Relaxed surfaces of LaHS (P63/mmc)

Miller indices refer to the conventional cell with roughly a = 4.1 Å, c = 7.6 Å. A slab's termination, or an adsorbate's site, needn't be the most stable one. Unless it was free, the lattice is the bulk crystal's, which may come from another functional.

A (10-10) slab (8 H, 8 La and 8 S atoms), relaxed in r2SCAN:
24
Lattice="4.054 0 0 0 7.6522 0 0 0 30.8539" pbc="T T F"
H 2.027 5.739 7.848
La 0 5.739 9.081
S 2.027 0 10.181
S 2.027 3.826 10.181
La 0 1.913 11.332
H 0 5.739 11.332
H 2.027 1.913 12.506
La 2.027 5.739 12.498
S 0 0.013 13.662
S 0 3.813 13.662
La 2.027 1.913 14.84
H 2.027 5.739 14.847
H 0 1.913 16.007
La 0 5.739 16.014
S 2.027 3.839 17.192
S 2.027 7.639 17.192
H 0 5.739 18.348
La 0 1.913 18.356
H 2.027 1.913 19.522
La 2.027 5.739 19.522
S 0 0 20.672
S 0 3.826 20.672
La 2.027 1.913 21.773
H 0 1.913 23.006

A (10-11) slab (20 H, 20 La and 20 S atoms), relaxed in r2SCAN:
60
Lattice="8.1081 0 0 2.027 8.4192 0 0 0 31.5953" pbc="T T F"
S 8.119 0.118 8.026
H 4.11 6.168 8.125
H 8.043 6.23 8.146
La 2.025 5.832 9.09
H 4.053 0.083 9.155
La 6.078 5.799 9.213
S 4.061 3.424 9.425
S 8.104 3.553 9.444
La 1.923 1.29 9.612
La 6.19 1.28 9.606
H 8.108 0.829 10.814
S 4.067 7.04 11.058
S 8.092 7.043 11.07
H 2.025 4.828 11.241
H 6.083 4.8 11.276
La 4.043 4.263 12.287
La 8.119 4.269 12.292
S 2.083 2.003 12.555
S 6.023 2.005 12.554
La 2.026 8.232 12.886
La 6.083 8.171 12.965
H 4.05 7.723 13.986
H 8.113 7.731 13.991
S 2.022 5.501 14.208
S 6.086 5.5 14.222
H 8.108 3.232 14.414
H 4.053 3.275 14.439
La 2.035 2.79 15.501
La 6.072 2.782 15.498
S 4.051 0.541 15.795
S 8.111 0.558 15.8
La 4.046 6.728 16.094
La 8.117 6.736 16.097
H 2.028 6.243 17.156
H 6.081 6.285 17.181
S 4.059 4.017 17.387
S 8.103 4.017 17.374
H 2.031 1.795 17.61
H 6.076 1.787 17.604
La 8.107 1.347 18.63
La 4.055 1.286 18.71
S 3.998 7.515 19.04
S 8.166 7.513 19.041
La 6.07 5.249 19.303
La 2.038 5.255 19.308
H 8.106 4.718 20.319
H 4.056 4.69 20.355
S 2.014 2.478 20.537
S 6.097 2.475 20.526
H 4.054 0.269 20.781
La 4.159 8.228 21.983
La 7.999 8.238 21.989
S 6.085 5.965 22.151
S 2.021 6.094 22.17
H 8.109 1.016 22.441
La 8.111 3.719 22.382
La 4.056 3.686 22.505
H 6.146 3.288 23.449
H 1.971 3.35 23.47
S 4.043 0.98 23.569

A (10-12) slab (10 H, 10 La and 10 S atoms), relaxed in r2SCAN:
30
Lattice="4.054 0 0 0 10.3857 0 0 0 26.8497" pbc="T T F"
H 2.027 3.213 7.667
La 0 8.611 8.118
S 2.027 0.329 8.157
S 0 5.756 8.326
La 0 2.707 8.599
H 2.027 7.837 8.72
H 0 1.083 10.318
La 2.027 6.187 10.378
S 2.027 3.238 10.804
S 0 8.479 10.883
La 2.027 0.308 11.254
H 0 5.428 11.286
La 0 3.883 12.981
H 2.027 9.097 12.985
S 0 0.891 13.425
S 2.027 6.084 13.425
H 2.027 3.07 13.865
La 0 8.284 13.869
La 2.027 1.473 15.596
H 0 6.739 15.563
S 0 3.688 15.967
S 2.027 8.929 16.046
H 0 0.699 16.531
La 2.027 5.98 16.472
H 2.027 4.33 18.13
La 0 9.46 18.251
S 0 6.411 18.524
S 2.027 1.452 18.692
La 0 3.557 18.732
H 2.027 8.954 19.182

A (11-24) slab (16 H, 16 La and 16 S atoms), relaxed in r2SCAN:
48
Lattice="7.0218 0 0 0 11.1489 0 0 0 25.3789" pbc="T T F"
H 4.75 1.247 7.883
S 3.408 4.166 7.851
H 2.272 6.821 7.883
S 3.614 9.74 7.851
La 2.555 1.402 8.002
La 4.466 6.976 8.002
H 5.848 5.383 9.002
H 1.174 10.957 9.002
S 0.139 2.586 9.225
S 6.883 8.161 9.225
La 1.183 5.395 9.265
La 5.839 10.97 9.265
La 4.727 3.912 10.523
La 2.294 9.486 10.523
S 3.503 1.147 10.622
S 3.519 6.721 10.622
H 2.383 3.976 10.653
H 4.639 9.551 10.653
H 5.856 2.438 11.96
La 1.18 2.481 11.991
S 6.982 5.25 12.005
H 1.166 8.013 11.96
La 5.842 8.056 11.991
S 0.04 10.824 12.005
H 2.345 1.018 13.419
La 4.69 0.974 13.388
S 3.551 3.78 13.374
La 2.331 6.549 13.388
H 4.677 6.592 13.419
S 3.471 9.355 13.374
H 1.128 5.054 14.726
H 5.894 10.628 14.726
S 7.014 2.309 14.757
S 0.008 7.883 14.757
La 5.805 5.119 14.856
La 1.217 10.693 14.856
La 2.328 3.635 16.114
La 4.694 9.209 16.114
S 3.65 0.87 16.154
S 3.372 6.444 16.154
H 4.685 3.648 16.377
H 2.337 9.222 16.377
La 6.066 2.054 17.377
La 0.956 7.628 17.377
H 1.239 2.209 17.496
S 0.103 4.864 17.528
H 5.783 7.783 17.496
S 6.919 10.439 17.528
